Relaxed point defects in HfRh2Sn2 (I4/mmm)

Each is one defect in a periodic cell, named by the atoms that it adds and removes. Nearby atoms may have rearranged, and its site needn't be the most stable one. Unless it was free, the lattice is the bulk crystal's, which may come from another functional.

One Hf vacancy (Hf9Rh20Sn20), relaxed in r2SCAN:
49
Lattice="-9.6512 3.2171 0 -3.2171 -9.6512 0 8.0427 4.8256 9.5119" pbc="T T T"
Hf -9.865 -6.421 0.009
Hf -3.236 -3.304 0.022
Hf -6.434 -3.217 0
Hf -6.26 -0.092 0.083
Hf -9.605 0.002 0.221
Rh -4.874 -7.825 1.405
Rh -1.675 -7.842 1.452
Rh -4.889 -4.868 1.49
Rh -8.202 -4.82 1.517
Sn -0.003 -0.308 1.511
Rh -4.673 1.59 1.5
Rh -1.662 -4.937 1.552
Rh -4.78 -1.791 1.66
Rh -7.946 -1.722 1.654
Rh -7.617 1.211 1.821
Rh -1.86 -2.091 1.87
Sn -2.905 -0.013 3.241
Sn -3.288 -6.656 3.271
Sn -0.086 -6.498 3.326
Sn -6.544 3.204 3.274
Sn -3.287 3.159 3.257
Sn -6.489 -3.358 3.376
Sn 0.128 -3.262 3.431
Sn -3.303 -3.587 3.528
Sn -6.043 -0.129 3.502
Sn 1.218 -1.48 6.01
Sn -1.522 1.978 5.983
Sn -4.954 1.654 6.081
Sn 1.663 1.749 6.136
Sn 1.719 -4.812 6.238
Sn -4.74 4.89 6.186
Sn -1.537 5.048 6.241
Sn -1.539 -4.768 6.254
Sn -1.921 -1.595 6.27
Rh -2.965 0.482 7.642
Rh 2.792 -2.819 7.691
Rh 3.12 0.114 7.858
Rh -0.045 0.183 7.852
Rh -0.152 -3.198 8.012
Sn -4.823 -1.301 8.001
Rh 3.376 3.212 7.995
Rh -3.164 3.328 7.96
Rh 0.064 3.26 8.022
Rh -3.151 6.234 8.059
Rh 0.049 6.217 8.107
Hf 4.779 -1.61 9.291
Hf 1.435 -1.516 9.429
Hf -1.589 1.695 9.49
Hf 5.04 4.812 9.503
